Relaxed structures: I4/mmm Mn2Au(001) on P-3m1 Co2AlSi2(0001)

6 cells of Mn2Au(001) on 5 of Co2AlSi2(0001), with [100] along [1-100]; the film is strained by +1.7% and −2.1% in the plane and +0.2% along its normal. The learned potential PET-MAD placed the film on the substrate, for up to three pairs of terminations. DFT then relaxed up to 6 Å on each side of the interface, with the rest of the substrate held and the rest of the film rigid, and the same atoms of each slab alone.

The interface (15 Al, 18 Au, 30 Co, 36 Mn and 30 Si atoms), relaxed in r2SCAN+rVV10:
129
Lattice="0 6.7271 0 -9.7097 -3.3635 0 0 0 38.4" pbc="T T F"
Si -5.826 -1.116 6.764
Si -7.768 2.247 6.764
Si -3.884 2.247 6.764
Si 0 2.247 6.764
Si -1.942 5.611 6.764
Co -7.766 -2.237 7.508
Co -9.708 1.126 7.508
Co -5.824 1.126 7.508
Co -1.94 1.126 7.508
Co -3.882 4.49 7.508
Al -7.768 0.006 8.177
Al -3.884 0.006 8.177
Al 0 0.006 8.177
Al -5.826 3.369 8.177
Al -1.942 3.369 8.177
Co -5.826 -1.116 9.052
Co -7.768 2.248 9.052
Co -3.884 2.248 9.052
Co 0 2.248 9.052
Co -1.942 5.611 9.052
Si -7.768 -2.237 9.843
Si -5.826 1.126 9.843
Si -1.942 1.126 9.843
Si -3.884 4.49 9.843
Si 0 4.49 9.843
Si -5.827 -1.119 11.279
Si -7.769 2.244 11.279
Si -3.885 2.244 11.279
Si -0.001 2.244 11.279
Si -1.943 5.608 11.279
Co -7.768 -2.242 12.115
Co -5.826 1.121 12.115
Co -1.942 1.121 12.115
Co -3.884 4.485 12.115
Co 0 4.485 12.115
Al -7.768 0 12.856
Al -3.884 0 12.856
Al 0 0 12.856
Al -5.826 3.363 12.856
Al -1.942 3.363 12.856
Co -5.826 -1.121 13.597
Co -7.768 2.242 13.597
Co -3.884 2.242 13.597
Co 0 2.242 13.597
Co -1.942 5.606 13.597
Si -7.761 -2.243 14.447
Si -5.831 1.121 14.448
Si -1.94 1.117 14.441
Si -3.881 4.496 14.45
Si 0 4.497 14.45
Si -3.886 2.245 15.825
Si 0 2.244 15.824
Si -5.836 -1.119 15.862
Si -7.761 2.246 15.863
Si -1.943 5.613 15.864
Co -7.758 -2.242 16.695
Co -5.842 1.122 16.696
Co -1.945 1.116 16.677
Co -3.887 4.493 16.703
Co -0.001 4.494 16.703
Al -3.874 -0.016 17.371
Al -1.944 3.39 17.421
Al -0.013 6.71 17.371
Al -7.751 0.001 17.453
Al -5.847 3.364 17.451
Co -3.873 2.23 18.135
Co -0.012 2.228 18.132
Co -5.802 -1.12 18.287
Co -7.792 2.243 18.294
Co -1.943 5.644 18.327
Si -7.89 -2.22 19.003
Si -5.704 1.14 19.002
Si -1.94 1.188 19.019
Si -3.874 4.424 19.018
Si -0.02 4.423 19.018
Mn -3.757 -0.203 20.186
Mn -0.115 6.522 20.186
Mn -6.817 -0.505 20.457
Mn -3.692 2.491 20.461
Mn -0.176 2.488 20.459
Mn -6.747 2.873 20.451
Mn -1.93 4.559 21.292
Mn -8.499 1.162 21.619
Mn -5.07 4.524 21.628
Mn -1.931 1.124 21.681
Mn -8.302 -2.226 21.774
Mn -5.27 1.138 21.775
Au -0.338 6.177 23.049
Au -3.523 -0.549 23.05
Au -3.514 2.844 23.111
Au -0.347 2.847 23.109
Au -6.798 -0.536 23.166
Au -6.776 2.827 23.165
Mn -8.44 -2.223 24.536
Mn -5.132 1.139 24.536
Mn -1.93 1.135 24.53
Mn -8.423 1.154 24.526
Mn -5.148 4.518 24.525
Mn -1.931 4.526 24.522
Mn -6.786 -0.532 25.895
Mn -3.549 -0.532 25.895
Mn -6.786 2.831 25.895
Mn -3.549 2.831 25.895
Mn -0.312 2.831 25.895
Mn -0.312 6.195 25.895
Au -8.404 -2.214 27.324
Au -8.404 1.15 27.324
Au -5.167 1.15 27.324
Au -1.931 1.15 27.324
Au -5.167 4.513 27.324
Au -1.931 4.513 27.324
Mn -6.786 -0.532 28.753
Mn -3.549 -0.532 28.753
Mn -6.786 2.831 28.753
Mn -3.549 2.831 28.753
Mn -0.312 2.831 28.753
Mn -0.312 6.195 28.753
Mn -8.404 -2.214 30.13
Mn -8.404 1.15 30.13
Mn -5.167 1.15 30.13
Mn -1.931 1.15 30.13
Mn -5.167 4.513 30.13
Mn -1.931 4.513 30.13
Au -6.786 -0.532 31.559
Au -3.549 -0.532 31.559
Au -6.786 2.831 31.559
Au -3.549 2.831 31.559
Au -0.312 2.831 31.559
Au -0.312 6.195 31.559

The strained slab of I4/mmm Mn2Au(001) alone (18 Au and 36 Mn atoms), relaxed in r2SCAN+rVV10:
54
Lattice="0 6.7271 0 -9.7097 -3.3635 0 0 0 25.6" pbc="T T F"
Mn -6.783 -0.544 7.166
Mn -3.546 -0.544 7.166
Mn -6.783 2.819 7.166
Mn -3.546 2.819 7.166
Mn -0.31 2.819 7.166
Mn -0.31 6.183 7.166
Mn -8.401 -2.226 8.506
Mn -8.401 1.138 8.506
Mn -5.165 1.138 8.506
Mn -1.928 1.138 8.506
Mn -5.165 4.501 8.506
Mn -1.928 4.501 8.506
Au -6.783 -0.544 9.977
Au -3.546 -0.544 9.977
Au -6.783 2.819 9.977
Au -3.546 2.819 9.977
Au -0.31 2.819 9.977
Au -0.31 6.183 9.977
Mn -8.401 -2.226 11.4
Mn -8.401 1.137 11.4
Mn -5.165 1.137 11.4
Mn -1.928 1.137 11.4
Mn -5.165 4.501 11.4
Mn -1.928 4.501 11.4
Mn -6.783 -0.544 12.774
Mn -3.546 -0.544 12.774
Mn -6.783 2.819 12.774
Mn -3.546 2.819 12.774
Mn -0.31 2.819 12.774
Mn -0.31 6.183 12.774
Au -8.401 -2.226 14.203
Au -8.401 1.137 14.203
Au -5.165 1.137 14.203
Au -1.928 1.137 14.203
Au -5.165 4.501 14.203
Au -1.928 4.501 14.203
Mn -6.783 -0.544 15.632
Mn -3.546 -0.544 15.632
Mn -6.783 2.819 15.632
Mn -3.546 2.819 15.632
Mn -0.31 2.819 15.632
Mn -0.31 6.183 15.632
Mn -8.401 -2.226 17.009
Mn -8.401 1.137 17.009
Mn -5.165 1.137 17.009
Mn -1.928 1.137 17.009
Mn -5.165 4.501 17.009
Mn -1.928 4.501 17.009
Au -6.783 -0.544 18.438
Au -3.546 -0.544 18.438
Au -6.783 2.819 18.438
Au -3.546 2.819 18.438
Au -0.31 2.819 18.438
Au -0.31 6.183 18.438
